Relaxed structures: P-3m1 Mg3Nb6O11(01-12) on P3121 Te(10-10)

1 cell of Mg3Nb6O11(01-12) on 3 of Te(10-10), with [2-1-10] along [0001]; the film is strained by +4.5% and −1.3% in the plane and −1.4% along its normal. The learned potential PET-MAD placed the film on the substrate, for up to three pairs of terminations. DFT then relaxed up to 6 Å on each side of the interface, with the rest of the substrate held and the rest of the film rigid, and the same atoms of each slab alone.

The interface (24 Mg, 48 Nb, 88 O and 54 Te atoms), relaxed in r2SCAN+rVV10:
214
Lattice="0 5.9503 0 -13.3997 0 0 0 0 60.48" pbc="T T F"
Te -10.651 5.838 6.71
Te -6.184 5.838 6.71
Te -1.718 5.838 6.71
Te -12.331 1.902 7.623
Te -7.864 1.902 7.623
Te -3.398 1.902 7.623
Te -10.583 3.876 8.735
Te -6.116 3.876 8.735
Te -1.65 3.876 8.735
Te -12.827 5.936 10.631
Te -8.36 5.936 10.631
Te -3.894 5.936 10.631
Te -10.118 1.983 11.644
Te -5.651 1.983 11.644
Te -1.185 1.983 11.644
Te -12.807 3.967 12.67
Te -8.341 3.967 12.67
Te -3.874 3.967 12.67
Te -10.574 0 14.486
Te -6.107 0 14.486
Te -1.641 0 14.486
Te -12.351 1.983 15.512
Te -7.885 1.983 15.512
Te -3.418 1.983 15.512
Te -10.574 3.967 16.538
Te -6.107 3.967 16.538
Te -1.641 3.967 16.538
Te -12.807 0 18.354
Te -8.341 0 18.354
Te -3.874 0 18.354
Te -10.118 1.983 19.38
Te -5.651 1.983 19.38
Te -1.185 1.983 19.38
Te -12.807 3.967 20.406
Te -8.341 3.967 20.406
Te -3.874 3.967 20.406
Te -10.574 0 22.222
Te -6.107 0 22.222
Te -1.641 0 22.222
Te -12.351 1.983 23.249
Te -7.885 1.983 23.249
Te -3.418 1.983 23.249
Te -1.652 3.975 24.223
Te -10.654 3.975 24.295
Te -6.149 4.015 24.289
Te -7.148 0.649 26.015
Te -3.141 0.066 26.347
Te -10.221 1.099 26.894
Te -8.191 2.82 27.976
Te -2.249 3.979 27.998
Te -4.205 1.927 28.212
Te -12.635 1.327 28.321
Te -6.433 5.503 28.493
Te -10.756 4.299 29.491
O -9.398 1.042 30.265
Nb -7.477 1.36 30.451
O -0.71 4.29 30.595
O -0.746 1.305 30.689
Nb -12.729 2.849 30.832
O -6.21 2.696 30.943
Mg -2.629 4.317 30.872
Nb -12.732 5.729 30.875
O -6.271 0.101 31.318
Mg -4.666 1.361 31.385
O -11.516 1.307 31.646
Nb -9.935 2.77 31.728
Nb -9.946 5.725 31.797
O -3.123 2.712 31.911
O -3.144 5.914 31.892
Mg -6.522 4.288 32.032
O -8.542 4.308 32.333
O -8.447 1.364 32.418
Nb -1.673 1.322 32.522
O -0.099 2.809 32.859
O -0.104 5.747 32.875
Nb -11.973 4.253 33.173
O -5.09 1.35 33.424
O -5.182 4.283 33.507
O -10.499 2.908 33.742
O -10.544 5.657 33.748
Mg -7.055 1.29 33.806
Nb -3.658 2.718 33.934
Nb -3.668 5.881 33.917
Mg -9.018 4.263 34.328
O -2.3 4.296 34.371
Nb -0.949 2.702 34.817
Nb -0.949 5.874 34.81
Mg -10.889 1.313 34.908
O -7.498 2.902 34.9
O -7.511 5.658 34.898
O -12.79 4.281 35.203
O -12.888 1.312 35.374
Nb -6.073 4.296 35.495
O -4.523 2.796 35.856
O -4.521 5.773 35.859
Nb -2.966 1.302 36.221
O -9.553 4.284 36.339
O -9.621 1.3 36.475
O -1.538 2.699 36.812
Mg -11.55 4.288 36.768
O -1.537 5.872 36.817
Nb -8.106 2.896 36.897
Nb -8.083 5.665 36.904
O -6.743 1.308 37.353
Mg -0.041 1.312 37.355
Nb -5.397 2.903 37.806
Nb -5.374 5.673 37.811
O -11.946 2.7 37.893
Mg -1.924 4.282 37.941
O -11.944 5.874 37.893
O -3.859 1.32 38.234
O -3.922 4.284 38.368
Nb -10.516 1.321 38.485
O -8.964 2.798 38.849
O -8.966 5.771 38.846
Nb -7.41 4.277 39.211
O -0.596 1.309 39.328
O -0.664 4.275 39.465
Mg -2.593 1.313 39.758
O -5.98 2.897 39.807
O -5.981 5.674 39.801
Nb -12.526 2.69 39.894
Nb -12.549 5.871 39.887
O -11.186 4.283 40.343
Mg -4.484 4.287 40.345
Nb -9.817 2.698 40.801
Nb -9.84 5.878 40.796
Mg -6.367 1.307 40.931
O -2.988 2.899 40.883
O -2.989 5.676 40.883
O -8.302 4.295 41.224
O -8.365 1.309 41.358
Nb -1.559 4.296 41.475
O -0.009 2.796 41.836
O -0.007 5.773 41.839
Nb -11.853 1.302 42.201
O -5.039 4.284 42.319
O -5.107 1.3 42.455
Mg -7.036 4.288 42.748
O -10.424 2.699 42.791
O -10.423 5.872 42.797
Nb -3.592 2.896 42.877
Nb -3.569 5.665 42.884
Mg -8.927 1.312 43.335
O -2.229 1.308 43.333
Nb -0.883 2.903 43.786
Nb -0.86 5.673 43.791
O -7.432 2.7 43.873
Mg -10.81 4.282 43.921
O -7.431 5.874 43.873
O -12.745 1.32 44.214
O -12.808 4.284 44.348
Nb -6.002 1.321 44.465
O -4.45 2.798 44.829
O -4.452 5.771 44.826
Nb -2.896 4.277 45.191
O -9.482 1.309 45.309
O -9.55 4.275 45.445
Mg -11.479 1.313 45.738
O -1.466 2.897 45.787
O -1.467 5.674 45.782
Nb -8.012 2.69 45.874
Nb -8.035 5.871 45.867
Mg -13.37 4.287 46.325
O -6.672 4.283 46.323
Nb -5.303 2.698 46.781
Nb -5.326 5.878 46.776
Mg -1.854 1.307 46.911
O -11.874 2.899 46.863
O -11.875 5.676 46.863
O -3.788 4.295 47.204
O -3.852 1.309 47.338
Nb -10.445 4.296 47.455
O -8.895 2.796 47.816
O -8.893 5.773 47.819
Nb -7.339 1.302 48.181
O -0.525 4.284 48.299
O -0.576 1.333 48.424
Mg -2.523 4.233 48.707
O -5.899 2.679 48.78
Nb -12.435 2.92 48.845
O -5.897 5.887 48.789
Nb -12.449 5.681 48.852
Mg -4.433 1.35 49.341
O -11.11 1.315 49.383
Mg -6.369 4.274 49.739
Nb -9.746 2.896 49.765
Nb -9.754 5.657 49.764
O -2.926 5.87 49.768
O -2.977 2.728 49.949
O -8.212 1.257 50.214
O -8.27 4.28 50.34
Nb -1.479 1.342 50.41
O -13.343 2.829 50.799
O -13.259 5.875 50.868
Nb -11.779 4.321 51.199
O -5.098 4.224 51.308
O -4.959 1.186 51.416
Nb -3.419 5.778 51.695
Mg -6.987 1.051 51.771
O -10.334 2.904 51.843
O -10.262 5.641 51.86
Nb -3.384 2.525 52.026
Mg -8.832 4.224 52.294
Mg -11.143 1.279 52.493
Nb -0.676 2.815 52.641
O -2.2 4.296 52.567
Nb -0.874 0.052 52.678
O -7.444 2.709 52.756
Nb -6.022 3.896 52.921
O -7.219 5.411 52.95
O -12.873 4.46 53.08
O -12.852 1.425 53.363
O -4.59 3.12 53.768

The strained slab of P-3m1 Mg3Nb6O11(01-12) alone (24 Mg, 48 Nb and 88 O atoms), relaxed in r2SCAN+rVV10:
160
Lattice="0 5.9503 0 -13.3997 0 0 0 0 38.4" pbc="T T F"
O -8.799 0.213 7.247
O -0.467 4.445 7.668
O -0.518 1.503 7.959
O -6.189 2.428 8.041
Nb -7.344 0.904 8.117
Nb -12.493 3.036 8.343
O -5.947 5.655 8.285
O -11.162 1.33 8.416
Nb -12.713 5.853 8.408
Mg -2.178 4.26 8.602
Mg -4.536 1.252 8.719
Nb -10.023 5.457 8.964
O -3.138 2.69 9.172
O -3.049 5.882 9.193
Nb -9.989 2.784 9.34
Mg -6.38 4.001 9.276
O -8.454 4.129 9.611
O -8.245 1.174 9.733
Nb -1.641 1.362 9.874
O -0.149 2.898 10.162
O -0.101 5.804 10.228
Nb -11.931 4.307 10.61
O -5.124 1.314 10.66
O -5.182 4.246 10.834
O -10.425 5.695 11.046
Mg -6.993 1.302 11.325
Nb -3.65 2.69 11.282
O -10.486 2.914 11.278
Nb -3.644 5.886 11.272
Mg -8.977 4.335 11.691
O -2.311 4.303 11.677
Nb -0.965 2.705 12.177
Nb -0.971 5.903 12.19
Mg -10.879 1.257 12.319
O -7.507 2.92 12.254
O -7.507 5.66 12.266
O -12.839 4.312 12.602
O -12.873 1.322 12.729
Nb -6.066 4.3 12.86
O -4.516 2.8 13.22
O -4.514 5.778 13.223
Nb -2.959 1.306 13.585
O -9.546 4.288 13.703
O -9.614 1.304 13.839
Mg -11.543 4.292 14.133
O -1.531 2.703 14.176
O -1.529 5.876 14.181
Nb -8.099 2.9 14.261
Nb -8.076 5.669 14.268
O -6.736 1.312 14.718
Mg -0.034 1.316 14.719
Nb -5.39 2.907 15.17
Nb -5.367 5.678 15.176
O -11.939 2.705 15.258
Mg -1.917 4.286 15.305
O -11.937 5.878 15.258
O -3.852 1.324 15.598
O -3.915 4.289 15.733
Nb -10.509 1.325 15.85
O -8.957 2.802 16.213
O -8.959 5.775 16.21
Nb -7.402 4.282 16.575
O -0.589 1.313 16.693
O -0.657 4.279 16.829
Mg -2.586 1.317 17.123
O -5.973 2.901 17.171
O -5.974 5.678 17.166
Nb -12.519 2.694 17.258
Nb -12.542 5.875 17.251
O -11.179 4.287 17.708
Mg -4.477 4.292 17.709
Nb -9.81 2.702 18.166
O -2.98 2.903 18.248
O -2.982 5.68 18.247
Nb -9.833 5.882 18.16
Mg -6.36 1.311 18.295
O -8.295 4.299 18.588
O -8.358 1.313 18.723
Nb -1.552 4.3 18.84
O -0.002 2.8 19.2
O 0 5.778 19.203
Nb -11.845 1.306 19.565
O -5.032 4.288 19.683
O -5.1 1.304 19.82
Mg -7.029 4.292 20.113
O -10.417 2.703 20.156
Nb -3.585 2.9 20.241
Nb -3.562 5.669 20.248
O -10.415 5.876 20.161
Mg -8.92 1.316 20.699
O -2.222 1.312 20.698
O -7.425 2.705 21.238
Nb -0.876 2.907 21.15
Nb -0.853 5.678 21.156
O -7.423 5.878 21.238
Mg -10.803 4.286 21.285
O -12.738 1.324 21.578
O -12.801 4.289 21.712
Nb -5.995 1.325 21.83
O -4.443 2.802 22.193
O -4.445 5.775 22.19
Nb -2.889 4.282 22.555
O -9.475 1.313 22.673
O -9.543 4.279 22.809
Mg -11.472 1.317 23.103
O -1.46 5.678 23.146
Nb -8.005 2.694 23.238
O -1.459 2.901 23.151
Nb -8.028 5.875 23.231
Mg -13.363 4.292 23.689
O -6.665 4.287 23.688
Nb -5.296 2.702 24.146
Nb -5.319 5.882 24.14
O -11.866 2.903 24.228
O -11.868 5.68 24.228
Mg -1.846 1.311 24.275
O -3.781 4.299 24.568
O -3.845 1.313 24.703
Nb -10.438 4.3 24.82
O -8.888 2.8 25.18
O -8.886 5.778 25.183
Nb -7.332 1.306 25.545
O -0.518 4.288 25.663
O -0.569 1.337 25.788
O -5.891 2.683 26.144
Mg -2.515 4.237 26.071
Nb -12.428 2.924 26.209
Nb -12.442 5.685 26.216
O -5.889 5.891 26.154
O -11.102 1.319 26.747
Mg -4.426 1.354 26.705
Nb -9.739 2.9 27.129
Mg -6.362 4.278 27.103
Nb -9.746 5.661 27.128
O -2.918 5.874 27.133
O -2.97 2.732 27.313
O -8.205 1.261 27.578
O -8.263 4.285 27.704
Nb -1.472 1.346 27.775
O -13.336 2.833 28.163
O -13.252 5.879 28.232
Nb -11.772 4.325 28.563
O -5.091 4.229 28.672
O -4.952 1.19 28.78
Mg -6.979 1.055 29.136
Nb -3.412 5.782 29.06
O -10.327 2.909 29.207
O -10.255 5.645 29.224
Nb -3.377 2.53 29.39
Mg -8.825 4.228 29.658
Mg -11.136 1.284 29.857
O -2.192 4.3 29.931
Nb -0.867 0.056 30.042
Nb -0.669 2.819 30.006
O -7.437 2.714 30.12
Nb -6.015 3.9 30.285
O -7.212 5.415 30.314
O -12.866 4.464 30.445
O -12.845 1.43 30.727
O -4.583 3.124 31.132
